Relaxed point defects in ZrTi2N3 (Immm)

Each is one defect in a periodic cell, named by the atoms that it adds and removes. Nearby atoms may have rearranged, and its site needn't be the most stable one. Unless it was free, the lattice is the bulk crystal's, which may come from another functional.

One Ti vacancy (N27Ti17Zr9), relaxed in r2SCAN:
53
Lattice="7.7059 2.1898 -4.6311 7.7059 2.1898 4.6311 4.6235 -6.5695 4.6311" pbc="T T T"
Zr 7.706 2.19 -4.553
N 9.304 2.18 -3.063
Ti 9.228 0.034 -3.041
N 7.719 -0.117 -1.639
N 10.786 0.002 -1.629
Ti 10.706 2.209 -1.598
N 9.245 -2.184 -0.005
N 12.324 -2.189 -0.001
Zr 3.131 0.006 -0.033
Zr 6.205 0.047 -0.038
Zr 9.228 0.038 -0.037
Zr 12.328 0.003 -0.008
N 12.343 2.189 0.007
N 9.342 2.185 0.098
N 7.699 -4.376 1.62
N 10.731 -4.369 1.568
Ti 13.832 -2.253 1.61
Ti 4.625 -2.195 1.572
Ti 7.705 -2.185 1.572
Ti 10.807 -2.224 1.59
N 4.63 -0.003 1.62
N 7.718 0.008 1.62
N 10.79 0.008 1.609
N 13.871 0 1.607
Ti 7.706 2.19 1.565
Ti 10.817 2.204 1.596
Ti 13.909 2.253 1.61
Ti 6.155 -4.386 3.046
Ti 9.329 -4.398 3.033
N 6.165 -2.19 3.005
N 9.249 -2.192 3.002
N 15.369 -2.219 3.003
N 12.316 -2.073 2.993
Ti 15.389 -0.069 3.048
Ti 6.174 0.007 3.046
Ti 12.352 0.069 3.048
N 9.244 2.195 3.031
N 12.372 2.219 3.003
Ti 9.279 0.032 3.052
N 7.693 -4.379 4.638
Zr 7.708 -2.193 4.623
Zr 10.807 -2.228 4.594
Zr 13.83 -2.237 4.593
Zr 16.905 -2.196 4.598
N 7.711 -0.001 4.63
N 10.79 -0.006 4.626
N 13.871 0 4.625
N 10.693 -4.375 4.729
Ti 9.218 -4.394 6.228
N 9.246 -2.198 6.24
N 12.318 -2.197 6.251
N 10.791 -4.385 7.662
Ti 10.756 -2.222 7.683

One N vacancy (N26Ti18Zr9), relaxed in r2SCAN:
53
Lattice="7.7059 2.1898 -4.6311 7.7059 2.1898 4.6311 4.6235 -6.5695 4.6311" pbc="T T T"
Ti 9.247 0.039 -3.025
N 9.247 2.19 -3.005
N 7.701 -0.002 -1.629
N 10.796 0.008 -1.624
Ti 10.847 2.19 -1.617
N 9.249 -2.166 0
N 12.337 -2.181 0
Zr 3.078 -0.002 0
Zr 6.191 0.005 0
Zr 9.249 0.007 0
Zr 12.315 0.007 0
N 12.362 2.192 0
N 7.711 -4.378 1.629
N 10.775 -4.369 1.608
Ti 4.634 -2.213 1.584
Ti 7.706 -2.19 1.567
Ti 10.778 -2.166 1.584
Ti 13.871 -2.229 1.606
N 4.637 -0.01 1.608
N 7.701 -0.002 1.629
N 10.796 0.008 1.624
N 13.871 -0.011 1.616
Ti 10.847 2.19 1.617
Ti 13.866 2.198 1.575
Ti 6.165 -4.419 3.025
Ti 12.27 -4.379 3.014
N 6.165 -2.201 3.015
N 9.246 -2.179 3.015
N 12.322 -2.198 3.007
N 15.416 -2.188 3.002
Ti 9.247 0.039 3.025
Ti 12.34 -0.023 3.047
N 9.247 2.19 3.005
N 12.343 2.179 3.023
Ti 9.251 -4.388 3.056
Ti 6.16 0.009 3.056
Ti 15.412 0 3.064
Zr 4.628 -6.567 4.631
N 7.694 -4.378 4.631
N 10.756 -4.382 4.631
Zr 7.706 -2.19 4.631
Zr 10.803 -2.197 4.631
Zr 13.869 -2.197 4.631
Zr 16.927 -2.194 4.631
N 7.718 -0.002 4.631
N 10.781 -0.008 4.631
N 13.869 -0.024 4.631
Ti 9.251 -4.388 6.206
Ti 12.27 -4.379 6.248
N 9.246 -2.179 6.247
N 12.322 -2.198 6.255
N 10.775 -4.369 7.654
Ti 10.778 -2.166 7.679
